Relaxed structures from a DFT study of the P vacancy at the coherent twin boundary on (111) in InP (F-43m); a rotation twin

They can include metastable forms, forms that only their symmetry keeps from distorting, and reference structures, such as a clean host or a free molecule. Many lattices were held, and may come from another functional. Learned potentials proposed many of the starting structures, and made any amorphous part.

A periodic cell with the fault and a point defect at one site (120 In and 119 P atoms, charge +1), relaxed in r2SCAN:
239
Lattice="12.6145 -7.283 0 0 14.566 0 0 0 34.3467" pbc="T T T"
In 12.602 -7.276 -0.001
In 4.183 0.013 0.013
In 2.09 3.649 -0.002
In 6.273 3.641 0.024
In 2.086 10.954 0.024
P 12.594 -7.271 2.582
P 6.288 -3.629 2.565
P 10.502 -3.635 2.578
P 4.179 0.015 2.602
P 8.389 0.011 2.566
P 12.598 0.016 2.563
P 6.248 3.634 2.616
P 10.486 3.648 2.566
P 2.082 3.654 2.582
P 4.187 7.304 2.566
P 8.387 7.29 2.563
P 2.08 10.982 2.616
In 12.606 -4.85 3.439
In 6.291 -1.204 3.422
In 10.495 -1.2 3.409
In 8.382 2.439 3.417
In 12.595 2.443 3.414
In 2.086 6.088 3.413
In 6.285 6.08 3.414
In 10.487 6.075 3.414
In 4.182 9.731 3.417
In 8.39 9.72 3.409
In 2.076 -1.15 3.509
In 4.138 2.42 3.508
P 12.585 -4.837 6.023
P 6.285 -1.201 6.003
P 10.488 -1.193 5.987
P 8.371 2.44 5.999
P 12.592 2.437 5.995
P 2.091 6.084 5.99
P 6.289 6.085 5.994
P 10.494 6.073 5.99
P 4.176 9.738 5.998
P 8.38 9.721 5.987
P 2.067 -1.075 6.126
P 4.068 2.39 6.125
In 4.16 -2.393 6.827
In 8.395 -2.419 6.841
In 12.592 -2.398 6.842
In 6.255 1.236 6.827
In 10.482 1.229 6.844
In 4.194 4.855 6.822
In 8.392 4.868 6.845
In 12.611 4.867 6.823
In 2.083 8.506 6.845
In 6.281 8.516 6.843
In 10.476 8.503 6.842
In 1.941 1.309 7.276
P 10.592 -6.066 9.418
P 4.243 -2.429 9.422
P 8.421 -2.435 9.427
P 6.326 1.181 9.422
P 10.521 1.171 9.43
P 0.036 4.787 9.417
P 8.411 4.844 9.433
P 12.557 4.833 9.419
P 4.195 4.917 9.418
P 2.113 8.502 9.433
P 6.35 8.51 9.429
In 0.322 2.243 9.98
In 8.479 -4.858 10.289
In 10.549 -1.273 10.289
In 6.341 -1.233 10.337
In 8.448 2.419 10.303
In 12.608 2.389 10.304
In 2.063 6.079 10.307
In 6.337 6.092 10.304
In 10.484 6.098 10.307
In 4.232 9.68 10.304
In 4.488 2.614 10.397
In 2.085 13.008 10.399
P 0.086 2.378 12.647
P 8.449 -4.876 12.856
P 2.118 -1.208 12.899
P 6.35 -1.239 12.89
P 10.55 -1.237 12.857
P 4.207 2.411 12.898
P 8.429 2.408 12.871
P 2.117 6.063 12.872
P 6.321 6.06 12.872
P 10.524 6.058 12.872
P 0.014 9.703 12.872
P 4.231 9.702 12.872
In 10.602 -3.694 13.634
In 12.608 -7.247 13.706
In 4.259 -0.032 13.74
In 8.457 -0.02 13.74
In 2.068 3.628 13.706
In 6.345 3.64 13.747
In 10.528 3.635 13.739
In 0.019 7.273 13.741
In 4.218 7.271 13.74
In 8.427 7.271 13.741
In 2.123 10.891 13.748
In 6.349 10.892 13.74
P 10.557 -3.668 16.228
P 6.331 -3.656 16.305
P 0.014 0 16.277
P 4.217 -0.008 16.303
P 8.433 -0.014 16.305
P 2.109 3.629 16.277
P 6.317 3.628 16.309
P 10.523 3.634 16.306
P 0.012 7.275 16.308
P 4.217 7.277 16.306
P 8.422 7.275 16.308
P 2.118 10.921 16.31
In 8.456 -2.455 17.134
In 10.529 -6.071 17.156
In 4.229 -2.437 17.168
In 2.109 1.209 17.161
In 6.327 1.196 17.168
In 10.528 1.207 17.175
In 0.01 4.841 17.157
In 4.207 4.846 17.157
In 8.422 4.849 17.172
In 2.113 8.488 17.172
In 6.32 8.485 17.176
In 0.008 12.141 17.157
P 10.522 -6.072 19.728
P 4.215 -2.432 19.736
P 8.43 -2.44 19.712
P 2.109 1.209 19.73
P 6.316 1.206 19.737
P 10.52 1.21 19.743
P 0.007 4.848 19.728
P 4.208 4.848 19.729
P 8.414 4.85 19.74
P 2.109 8.495 19.741
P 6.314 8.491 19.743
P 0.008 12.139 19.728
In 8.42 -4.86 20.597
In 2.11 -1.217 20.597
In 6.326 -1.226 20.588
In 10.52 -1.221 20.597
In 0.007 2.423 20.598
In 4.211 2.421 20.597
In 8.416 2.423 20.603
In 2.107 6.063 20.596
In 6.309 6.062 20.6
In 10.519 6.067 20.596
In 0.006 9.712 20.6
In 4.212 9.707 20.603
P 8.412 -4.857 23.169
P 2.104 -1.214 23.169
P 6.313 -1.218 23.162
P 10.514 -1.216 23.169
P 0.002 2.426 23.17
P 4.205 2.425 23.169
P 8.41 2.426 23.174
P 2.103 6.067 23.168
P 6.306 6.067 23.171
P 10.513 6.068 23.168
P 0.001 9.712 23.171
P 4.206 9.71 23.174
In 6.309 -3.642 24.037
In 10.514 -3.643 24.035
In 0 -0.001 24.037
In 4.209 -0.004 24.031
In 8.411 -0.003 24.036
In 2.103 3.641 24.037
In 6.306 3.64 24.037
In 10.512 3.642 24.037
In 0.001 7.283 24.034
In 4.204 7.282 24.037
In 8.41 7.281 24.034
In 2.103 10.925 24.037
P 6.304 -3.639 26.618
P 10.509 -3.64 26.616
P 4.202 0.001 26.614
P 8.405 0.001 26.618
P 12.611 0.003 26.616
P 2.099 3.646 26.619
P 6.302 3.643 26.617
P 10.507 3.643 26.618
P 4.2 7.286 26.619
P 8.406 7.284 26.616
P 12.609 7.283 26.619
P 2.098 10.928 26.617
In 8.407 -4.854 27.473
In 12.611 -4.854 27.475
In 2.099 -1.211 27.474
In 6.303 -1.211 27.478
In 10.509 -1.212 27.473
In 4.2 2.429 27.474
In 8.404 2.429 27.475
In 12.611 2.43 27.474
In 2.098 6.074 27.479
In 6.303 6.071 27.474
In 10.506 6.07 27.479
In 4.2 9.715 27.475
P 8.404 -4.851 30.049
P 10.505 -1.211 30.049
P 12.607 -4.851 30.051
P 2.093 -1.208 30.051
P 6.297 -1.208 30.055
P 4.195 2.433 30.051
P 8.397 2.43 30.052
P 12.605 2.434 30.051
P 2.095 6.08 30.058
P 6.297 6.074 30.051
P 10.498 6.07 30.058
P 4.196 9.72 30.052
In 10.505 -6.066 30.908
In 4.193 -2.419 30.914
In 8.403 -2.423 30.905
In 12.608 -2.423 30.908
In 2.094 1.219 30.909
In 6.294 1.22 30.913
In 10.502 1.218 30.902
In 4.196 4.861 30.909
In 8.393 4.855 30.915
In 12.605 4.861 30.909
In 2.094 8.511 30.915
In 6.299 8.503 30.902
P 10.5 -6.064 33.488
P 4.188 -2.412 33.495
P 8.4 -2.422 33.484
P 12.604 -2.42 33.487
P 2.088 1.223 33.49
P 6.285 1.221 33.495
P 10.496 1.22 33.479
P 4.189 4.866 33.49
P 8.378 4.853 33.498
P 12.597 4.864 33.49
P 2.089 8.526 33.498
P 6.294 8.507 33.479
In 6.294 -3.631 34.333
In 10.502 -3.635 34.342
In 8.393 0.008 34.333
In 12.602 0.012 34.331
In 10.491 3.648 34.333
In 4.19 7.298 34.333
In 8.393 7.288 34.331

A periodic cell with the fault and a point defect at one site (120 In and 119 P atoms, charge +1), relaxed in r2SCAN:
239
Lattice="12.6145 -7.283 0 0 14.566 0 0 0 34.3467" pbc="T T T"
In 10.518 -3.66 0.003
In 10.508 3.623 0.003
P 4.204 7.297 2.545
P 10.527 -3.66 2.584
P 4.204 -0.068 2.563
P 8.416 -0.01 2.568
P 2.074 3.646 2.577
P 6.334 3.646 2.576
P 10.496 3.623 2.584
P -0.001 7.275 2.573
P 8.409 7.275 2.573
P 12.606 7.273 2.567
P 2.094 10.914 2.575
P 6.314 10.915 2.575
In 4.204 2.394 3.103
In 10.514 -1.229 3.43
In 12.606 2.42 3.439
In 2.119 6.091 3.407
In 6.289 6.091 3.406
In 10.509 6.054 3.43
In 4.204 9.717 3.429
In 8.416 9.703 3.439
In 2.07 13.332 3.449
In 12.607 -4.887 3.475
In 6.337 -1.234 3.451
In 8.416 2.396 3.476
P 8.465 -4.838 6.013
P 2.135 -1.167 6.01
P 6.271 -1.165 6.011
P 10.513 -1.213 6.001
P 0.19 2.384 6.036
P 8.214 2.384 6.036
P 12.555 2.442 6.013
P 2.074 6.065 5.986
P 6.334 6.066 5.986
P 10.508 6.07 6
P 4.203 9.677 5.999
In 2.508 1.297 6.813
In 5.89 1.302 6.81
In 4.204 12.111 6.837
In 10.609 -6.063 6.868
In 12.599 -2.467 6.871
In 8.391 -2.388 6.871
In 10.41 1.22 6.869
In 8.422 4.815 6.871
In 2.061 8.52 6.873
In 6.344 8.521 6.872
In 0.015 12.176 6.87
In 4.204 5.141 7.006
P 10.528 -6.055 9.441
P 8.396 -2.41 9.443
P 12.602 -2.417 9.443
P 2.138 1.233 9.396
P 6.267 1.233 9.394
P 10.491 1.228 9.441
P 8.417 4.866 9.443
P 2.094 8.504 9.445
P 6.311 8.504 9.445
P 4.202 12.131 9.419
P 0.009 12.155 9.443
P 4.203 4.843 9.511
In 8.419 -4.841 10.297
In 2.12 -1.196 10.281
In 6.285 -1.195 10.281
In 10.497 -1.199 10.305
In 0.026 2.435 10.284
In 8.378 2.435 10.284
In 12.6 2.442 10.297
In 2.073 6.084 10.322
In 6.333 6.085 10.322
In 10.522 6.084 10.304
In 4.203 9.717 10.304
In 4.204 2.384 10.377
P 8.412 -4.844 12.867
P 2.106 -1.199 12.856
P 6.3 -1.199 12.856
P 10.509 -1.204 12.873
P 0.009 2.431 12.858
P 4.203 2.444 12.926
P 8.398 2.431 12.858
P 12.61 2.439 12.867
P 2.099 6.08 12.886
P 6.308 6.08 12.886
P 10.511 6.079 12.873
P 4.203 9.72 12.872
In 6.307 -3.627 13.725
In 10.519 -3.636 13.725
In 0.004 0.006 13.73
In 4.203 0.001 13.748
In 8.402 0.007 13.731
In 12.607 0.015 13.738
In 10.502 3.647 13.725
In 4.203 7.296 13.741
In 8.414 7.298 13.738
In 2.099 10.939 13.725
In 2.088 3.653 13.754
In 6.318 3.654 13.754
P 6.307 -3.634 16.298
P 10.515 -3.637 16.299
P 0.001 0.005 16.302
P 4.204 0.003 16.316
P 8.408 0.005 16.303
P 12.612 0.007 16.308
P 2.099 3.649 16.321
P 6.31 3.649 16.321
P 10.509 3.646 16.299
P 4.205 7.29 16.311
P 8.411 7.29 16.309
P 2.102 10.931 16.299
In 10.515 -6.063 17.166
In 4.205 -2.427 17.168
In 8.411 -2.424 17.161
In 12.61 -2.42 17.172
In 2.101 1.217 17.171
In 6.308 1.217 17.171
In 10.508 1.22 17.166
In 4.205 4.862 17.173
In 8.414 4.863 17.173
In 12.613 4.859 17.161
In 2.1 8.505 17.166
In 6.308 8.505 17.166
P 10.514 -6.067 19.74
P 4.206 -2.429 19.741
P 8.411 -2.427 19.736
P 2.103 1.214 19.744
P 6.308 1.214 19.744
P 10.512 1.216 19.74
P -0.001 4.858 19.745
P 4.206 4.857 19.745
P 8.413 4.858 19.745
P 2.103 8.499 19.74
P 6.309 8.499 19.74
P 0.001 12.139 19.736
In 8.412 -4.854 20.597
In 2.103 -1.215 20.598
In 6.309 -1.215 20.598
In 10.51 -1.212 20.599
In 0.001 2.429 20.6
In 4.205 2.428 20.601
In 8.41 2.429 20.6
In 2.102 6.071 20.6
In 6.309 6.071 20.599
In 10.516 6.071 20.599
In 0 9.712 20.597
In 4.206 9.71 20.6
P 6.31 -1.218 23.173
P 10.513 -1.217 23.174
P 0.002 2.424 23.175
P 4.207 2.423 23.176
P 8.412 2.424 23.175
P 2.104 6.066 23.174
P 6.31 6.066 23.174
P 10.515 6.066 23.174
P 0.001 9.707 23.173
P 4.207 9.706 23.175
P 8.412 9.707 23.173
P 2.104 13.348 23.173
In 10.514 -3.645 24.033
In 4.207 -0.006 24.034
In 8.411 -0.004 24.035
In 2.104 3.638 24.033
In 6.309 3.638 24.034
In 10.514 3.638 24.033
In 0.001 7.279 24.033
In 4.207 7.278 24.034
In 8.412 7.279 24.033
In 2.104 10.92 24.033
In 6.309 10.92 24.033
In 0.003 14.562 24.035
P 10.515 -3.649 26.617
P 4.207 -0.01 26.619
P 8.412 -0.008 26.62
P 2.105 3.633 26.618
P 6.31 3.634 26.618
P 10.514 3.634 26.617
P 0.002 7.275 26.618
P 4.207 7.275 26.618
P 8.413 7.275 26.618
P 2.105 10.917 26.617
P 6.31 10.917 26.617
P 0.003 14.558 26.62
In 6.311 -1.222 27.472
In 10.515 -1.222 27.471
In 0.003 2.42 27.47
In 4.207 2.419 27.467
In 8.412 2.42 27.469
In 2.105 6.061 27.469
In 6.31 6.061 27.469
In 10.514 6.061 27.471
In 0.002 9.703 27.467
In 4.208 9.703 27.467
In 8.413 9.703 27.467
In 2.104 13.343 27.471
P 0.001 2.417 30.05
P 4.207 2.416 30.048
P 2.104 6.06 30.049
P 6.31 6.06 30.049
P 0 9.702 30.046
P 4.207 9.7 30.047
P 8.413 9.703 30.046
P 6.311 -1.226 30.053
P 10.515 -1.224 30.051
P 8.412 2.417 30.05
P 10.513 6.059 30.051
P 2.102 13.34 30.053
In 8.415 -2.439 30.906
In 2.104 1.203 30.896
In 6.31 1.203 30.896
In 10.516 1.204 30.901
In 0.003 4.845 30.9
In 4.207 4.844 30.893
In 8.411 4.845 30.9
In 2.102 8.49 30.895
In 6.312 8.49 30.896
In 10.512 8.487 30.901
In -0.001 12.127 30.906
In 4.207 12.126 30.898
P 8.419 -2.442 33.488
P 12.611 -2.435 33.486
P 2.1 1.2 33.482
P 6.311 1.2 33.482
P 10.514 1.202 33.482
P 4.205 4.846 33.479
P 8.415 4.848 33.486
P 12.607 4.841 33.488
P 2.099 8.491 33.476
P 6.312 8.491 33.477
P 10.511 8.485 33.482
P 4.205 12.114 33.483
In 4.205 -0.022 34.304
In 8.417 -0.014 34.337
In 2.099 3.632 34.311
In 6.312 3.632 34.311
In 0.003 7.277 34.339
In 4.205 7.282 34.311
In 8.408 7.277 34.339
In 12.608 7.269 34.336
In 2.095 10.914 34.341
In 6.316 10.915 34.341

A periodic cell with the fault and a point defect at one site (120 In and 119 P atoms, charge +1), relaxed in r2SCAN:
239
Lattice="12.6145 -7.283 0 0 14.566 0 0 0 34.3467" pbc="T T T"
In 6.294 -3.628 0.001
In 8.395 0.006 -0.002
In 10.492 3.643 0.001
P 6.287 -3.613 2.583
P 10.497 -3.634 2.574
P 4.185 0.01 2.575
P 8.39 0.011 2.579
P 12.6 0.008 2.573
P 10.477 3.644 2.583
P 2.082 3.653 2.572
P 6.288 3.653 2.575
P 4.186 7.296 2.572
P 8.383 7.294 2.575
P 12.594 7.293 2.572
P 2.08 10.942 2.575
In 8.388 -4.84 3.42
In 12.6 -4.848 3.433
In 2.081 -1.196 3.436
In 10.495 -1.204 3.423
In 4.185 2.439 3.418
In 12.59 2.439 3.42
In 2.088 6.078 3.432
In 6.281 6.079 3.435
In 10.489 6.079 3.418
In 4.185 9.726 3.418
In 6.287 -1.185 3.454
In 8.374 2.43 3.453
P 8.382 -4.834 5.999
P 12.599 -4.844 6.015
P 2.081 -1.186 6.021
P 6.28 -1.162 6.044
P 10.49 -1.2 6.002
P 4.173 2.447 5.998
P 8.351 2.427 6.044
P 12.583 2.442 5.999
P 2.086 6.078 6.015
P 6.272 6.075 6.019
P 10.486 6.082 5.996
P 4.181 9.727 5.996
In 10.485 -6.054 6.844
In 12.59 4.871 6.85
In 2.077 8.514 6.844
In 6.282 8.511 6.85
In 4.184 -2.414 6.855
In 8.383 -2.406 6.856
In 12.591 -2.413 6.863
In 2.094 1.244 6.894
In 10.48 1.227 6.856
In 4.175 4.849 6.893
In 8.388 4.868 6.854
In 6.229 1.26 6.963
P 4.188 -2.418 9.443
P 8.379 -2.396 9.444
P 12.604 -2.421 9.447
P 10.469 1.226 9.444
P 8.394 4.866 9.442
P 12.59 4.875 9.438
P 2.07 8.528 9.428
P 6.279 8.51 9.438
P 10.47 8.51 9.428
P 2.108 1.257 9.494
P 4.17 4.832 9.492
P 6.137 1.313 9.593
In 12.573 -4.863 10.283
In 8.377 -4.833 10.279
In 2.087 -1.191 10.252
In 6.274 -1.164 10.262
In 10.502 -1.207 10.28
In 8.351 2.433 10.263
In 12.579 2.445 10.279
In 2.088 6.111 10.283
In 6.28 6.072 10.251
In 10.49 6.089 10.286
In 4.178 9.721 10.287
In 4.037 2.527 10.706
P 6.299 6.124 12.843
P 2.051 13.332 12.844
P 8.449 -4.842 12.858
P 6.344 -1.221 12.854
P 10.52 -1.218 12.859
P 0.072 2.436 12.852
P 8.435 2.401 12.853
P 2.131 6.005 12.852
P 10.517 6.062 12.866
P 0.008 9.671 12.858
P 4.215 9.711 12.867
In 2.418 3.461 13.409
In 12.593 -7.251 13.737
In 10.576 -3.641 13.724
In 10.555 3.638 13.737
In 0.031 7.229 13.724
In 4.167 7.286 13.737
In 8.439 7.307 13.733
In 2.098 10.887 13.733
In 6.333 10.891 13.737
In 4.189 -0.349 13.839
In 8.44 -0.016 13.766
In 6.6 3.829 13.836
P 2.19 3.592 16.078
P 6.335 -3.651 16.305
P 10.552 -3.662 16.291
P 4.222 0.006 16.336
P 8.454 -0.025 16.322
P 6.312 3.625 16.334
P 10.535 3.623 16.305
P 0.038 7.261 16.291
P 4.223 7.276 16.303
P 8.424 7.274 16.302
P 2.119 10.918 16.302
P 0.015 14.555 16.303
In 2.097 1.251 17.14
In 0.091 4.804 17.066
In 4.172 4.842 17.14
In 10.531 -6.082 17.171
In 8.452 -2.459 17.174
In 6.365 1.182 17.175
In 10.56 1.194 17.174
In 8.451 4.855 17.182
In 2.124 8.487 17.171
In 6.323 8.484 17.173
In 0.019 12.132 17.173
In 4.227 12.103 17.183
P 10.529 -6.079 19.739
P 4.226 -2.433 19.744
P 8.438 -2.444 19.739
P 2.122 1.213 19.711
P 6.324 1.204 19.738
P 10.54 1.198 19.739
P 0.05 4.827 19.66
P 4.216 4.84 19.71
P 8.425 4.84 19.744
P 2.121 8.487 19.739
P 6.324 8.488 19.739
P 0.016 12.128 19.739
In 2.116 -1.213 20.591
In 6.337 -1.226 20.602
In 10.563 -1.243 20.567
In 0.021 2.423 20.589
In 4.217 2.421 20.595
In 8.435 2.408 20.602
In 2.117 6.053 20.589
In 6.314 6.057 20.59
In 10.53 6.062 20.605
In 0.022 9.702 20.607
In 4.221 9.699 20.605
In 8.428 9.697 20.608
P 10.538 -1.229 23.144
P 8.423 -4.864 23.174
P 2.117 -1.217 23.161
P 6.324 -1.222 23.169
P 0.016 2.422 23.159
P 4.218 2.42 23.164
P 8.425 2.417 23.169
P 2.115 6.058 23.159
P 6.317 6.058 23.161
P 10.523 6.061 23.172
P 0.015 9.703 23.174
P 4.218 9.705 23.172
In 6.321 -3.649 24.039
In 10.529 -3.649 24.034
In 0.013 -0.005 24.032
In 4.219 -0.007 24.035
In 8.435 -0.015 24.025
In 2.115 3.634 24.035
In 6.32 3.632 24.035
In 10.525 3.633 24.039
In 0.014 7.272 24.033
In 4.215 7.273 24.032
In 8.418 7.273 24.036
In 2.115 10.922 24.036
P 6.313 -3.645 26.616
P 10.518 -3.646 26.612
P 0.005 -0.003 26.611
P 4.211 -0.004 26.614
P 8.419 -0.007 26.606
P 2.108 3.637 26.613
P 6.313 3.637 26.613
P 10.517 3.637 26.616
P 0.006 7.278 26.612
P 4.209 7.278 26.611
P 8.413 7.278 26.615
P 2.108 10.922 26.614
In 8.415 -4.859 27.474
In 2.107 -1.216 27.476
In 6.315 -1.216 27.472
In 10.518 -1.218 27.475
In 0.005 2.424 27.474
In 4.21 2.424 27.474
In 8.415 2.421 27.472
In 2.107 6.065 27.474
In 6.31 6.065 27.476
In 10.517 6.066 27.474
In 0.005 9.706 27.473
In 4.209 9.706 27.474
P 8.407 -4.855 30.049
P 12.611 -4.856 30.048
P 6.305 -1.213 30.047
P 10.508 -1.214 30.049
P 4.201 2.427 30.048
P 8.406 2.427 30.047
P 12.611 2.427 30.048
P 2.099 6.07 30.048
P 6.303 6.071 30.05
P 10.509 6.07 30.048
P 4.201 9.71 30.048
P 2.097 13.352 30.05
In 4.201 -2.427 30.905
In 8.406 -2.427 30.909
In 12.611 -2.427 30.906
In 2.098 1.214 30.908
In 6.303 1.214 30.908
In 10.508 1.214 30.909
In 4.201 4.856 30.908
In 8.406 4.856 30.905
In 12.608 4.854 30.91
In 2.098 8.498 30.908
In 6.303 8.5 30.91
In 10.508 8.497 30.908
P 8.399 -2.421 33.487
P 12.603 -2.423 33.482
P 2.091 1.219 33.485
P 6.295 1.219 33.485
P 10.5 1.217 33.487
P 4.193 4.86 33.485
P 8.396 4.861 33.483
P 12.596 4.858 33.488
P 2.091 8.504 33.485
P 6.294 8.509 33.488
P 10.498 8.5 33.486
P 4.191 12.144 33.483
In 10.501 -3.637 34.341
In 4.192 0.004 34.342
In 12.604 0.004 34.341
In 2.089 3.647 34.34
In 6.296 3.647 34.341
In 4.192 7.289 34.339
In 8.393 7.289 34.342
In 12.602 7.288 34.339
In 2.087 10.933 34.342

A periodic cell with the fault and a point defect at one site (120 In and 119 P atoms, charge +1), relaxed in r2SCAN:
239
Lattice="12.6145 -7.283 0 0 14.566 0 0 0 34.3467" pbc="T T T"
In 4.212 -0.031 0.043
In 8.402 -0.008 0.004
In 6.307 3.626 -0.002
In 10.483 3.619 0.018
In 0.001 7.293 0
In 4.214 7.276 0.004
In 8.406 7.252 0.042
In 2.134 10.902 0.02
In 6.31 10.909 -0.002
P 6.311 -3.642 2.57
P 10.473 -3.637 2.551
P 4.005 -0.049 2.604
P 8.348 0.014 2.577
P 2.144 3.647 2.551
P 6.304 3.641 2.57
P 10.548 3.679 2.58
P 8.607 7.234 2.604
P 0 7.253 2.573
P 4.266 7.301 2.577
P 2.067 10.967 2.581
In 6.205 -1.208 3.43
In 10.469 -1.182 3.436
In 4.222 2.379 3.437
In 8.426 2.462 3.432
In 2.146 6.102 3.435
In 6.408 6.075 3.429
In 10.931 6.143 3.367
In 0.002 9.684 3.418
In 4.187 9.749 3.432
In 8.393 9.663 3.437
In 1.671 13.435 3.36
In 0.001 2.778 3.57
P 10.556 6.081 5.946
P 2.059 13.364 5.941
P 8.406 -4.847 6.001
P 6.291 -1.199 5.995
P 10.504 -1.209 6.001
P 4.209 2.436 6.001
P 8.419 2.435 5.998
P 2.111 6.075 6.001
P 6.324 6.084 5.994
P 0 9.724 5.995
P 4.196 9.719 5.998
P 0.001 2.42 6.058
In 4.175 -2.409 6.827
In 8.439 4.873 6.828
In 8.395 -2.418 6.863
In 2.134 1.19 6.873
In 6.314 1.227 6.868
In 10.523 1.226 6.868
In 0.001 4.891 6.887
In 4.22 4.865 6.863
In 2.093 8.51 6.868
In 6.301 8.51 6.868
In 10.483 8.474 6.873
In 0.002 12.15 6.899
P 10.511 -6.066 9.445
P 4.192 -2.414 9.414
P 8.403 -2.421 9.439
P 2.105 1.216 9.445
P 6.312 1.223 9.442
P 10.513 1.218 9.443
P 4.212 4.862 9.439
P 8.423 4.868 9.415
P 2.102 8.501 9.443
P 6.304 8.506 9.442
P 0 4.862 9.454
P 0.001 12.138 9.466
In 8.406 -4.848 10.302
In 2.103 -1.21 10.313
In 6.296 -1.208 10.292
In 10.503 -1.207 10.305
In 0.001 2.428 10.304
In 4.208 2.435 10.302
In 8.414 2.443 10.294
In 2.112 6.076 10.305
In 6.319 6.075 10.293
In 10.513 6.073 10.313
In 0 9.708 10.313
In 4.201 9.727 10.294
P 8.409 -4.851 12.873
P 2.104 -1.21 12.881
P 6.304 -1.21 12.865
P 10.511 -1.211 12.874
P 0.001 2.43 12.873
P 4.206 2.432 12.873
P 8.411 2.435 12.867
P 2.104 6.072 12.874
P 6.311 6.073 12.865
P 10.511 6.073 12.881
P 0 9.712 12.882
P 4.204 9.718 12.866
In 6.306 -3.636 13.731
In 10.511 -3.639 13.734
In 0 0.003 13.738
In 4.207 0.005 13.736
In 8.407 0.006 13.726
In 2.104 3.644 13.734
In 6.309 3.647 13.731
In 10.511 3.644 13.737
In 0 7.284 13.737
In 4.208 7.289 13.726
In 8.408 7.288 13.736
In 2.104 10.927 13.738
P 6.307 -3.64 16.305
P 10.512 -3.641 16.307
P 0 0.001 16.31
P 4.206 0.002 16.309
P 8.409 0.002 16.302
P 2.103 3.642 16.308
P 6.308 3.643 16.305
P 10.512 3.642 16.31
P 0 7.282 16.309
P 4.206 7.285 16.302
P 8.409 7.285 16.309
P 2.103 10.925 16.31
In 10.511 -6.069 17.167
In 4.205 -2.427 17.167
In 8.409 -2.426 17.163
In 2.103 1.214 17.168
In 6.308 1.216 17.166
In 10.511 1.213 17.165
In 0 4.854 17.167
In 4.205 4.857 17.163
In 8.409 4.856 17.166
In 2.103 8.496 17.165
In 6.306 8.499 17.165
In 0 12.139 17.167
P 8.409 -2.43 19.739
P 2.103 1.211 19.743
P 6.308 1.212 19.742
P 10.511 1.211 19.742
P 0 4.852 19.743
P 4.205 4.853 19.739
P 8.41 4.853 19.742
P 2.103 8.494 19.742
P 6.306 8.495 19.741
P 10.511 8.495 19.743
P 0 12.136 19.743
P 4.205 12.136 19.742
In 6.307 -1.216 20.597
In 10.511 -1.217 20.597
In 0 2.425 20.598
In 4.205 2.426 20.596
In 8.41 2.426 20.597
In 2.103 6.066 20.597
In 6.307 6.066 20.597
In 10.512 6.066 20.598
In 0 9.707 20.597
In 4.204 9.708 20.597
In 8.408 9.709 20.596
In 2.102 13.349 20.598
P 6.307 -1.22 23.175
P 10.511 -1.22 23.174
P 0 2.422 23.176
P 4.205 2.422 23.174
P 8.409 2.423 23.175
P 2.103 6.063 23.174
P 6.308 6.063 23.175
P 10.512 6.063 23.176
P 0 9.705 23.175
P 4.205 9.706 23.175
P 8.409 9.705 23.174
P 2.103 13.346 23.176
In 10.511 -3.648 24.031
In 4.205 -0.006 24.032
In 8.409 -0.005 24.03
In 2.103 3.635 24.032
In 6.307 3.635 24.034
In 10.512 3.635 24.034
In 0 7.277 24.029
In 4.205 7.278 24.03
In 8.409 7.277 24.032
In 2.103 10.918 24.034
In 6.308 10.918 24.034
In 0 14.559 24.031
P 10.512 -3.65 26.619
P 4.206 -0.009 26.62
P 8.408 -0.007 26.616
P 2.103 3.633 26.619
P 6.306 3.632 26.622
P 10.51 3.631 26.622
P 0 7.273 26.616
P 4.207 7.276 26.616
P 8.409 7.274 26.62
P 2.105 10.914 26.622
P 6.309 10.915 26.621
P 0.001 14.555 26.619
In 6.309 -1.223 27.469
In 10.51 -1.22 27.464
In 0.001 2.418 27.463
In 4.204 2.418 27.47
In 8.407 2.417 27.474
In 2.105 6.063 27.464
In 6.306 6.06 27.469
In 10.512 6.06 27.466
In 0.001 9.7 27.466
In 4.209 9.7 27.474
In 8.412 9.701 27.469
In 2.104 13.342 27.466
P 6.309 -1.224 30.05
P 10.509 -1.219 30.044
P 0.001 2.42 30.049
P 2.107 6.064 30.044
P 6.307 6.059 30.05
P 0.001 9.689 30.05
P 4.209 2.421 30.055
P 8.403 2.415 30.056
P 10.509 6.056 30.051
P 4.214 9.698 30.056
P 8.408 9.704 30.055
P 2.107 13.339 30.051
In 8.412 -2.432 30.904
In 2.106 1.204 30.881
In 6.303 1.197 30.916
In 10.506 1.205 30.908
In 8.404 4.842 30.905
In 0.001 4.856 30.881
In 4.204 4.851 30.905
In 2.111 8.488 30.908
In 6.313 8.48 30.916
In 10.511 8.487 30.882
In 0.001 12.118 30.872
In 4.212 12.125 30.905
P 8.409 -2.436 33.485
P 2.129 1.218 33.494
P 6.291 1.196 33.497
P 10.505 1.203 33.488
P 4.208 4.848 33.485
P 8.405 4.845 33.483
P 0.001 4.872 33.461
P 2.111 8.486 33.488
P 6.325 8.479 33.497
P 10.49 8.5 33.495
P 0.001 12.068 33.477
P 4.211 12.128 33.483
In 0.003 14.527 34.034
In 10.53 -3.619 34.316
In 2.087 3.665 34.317
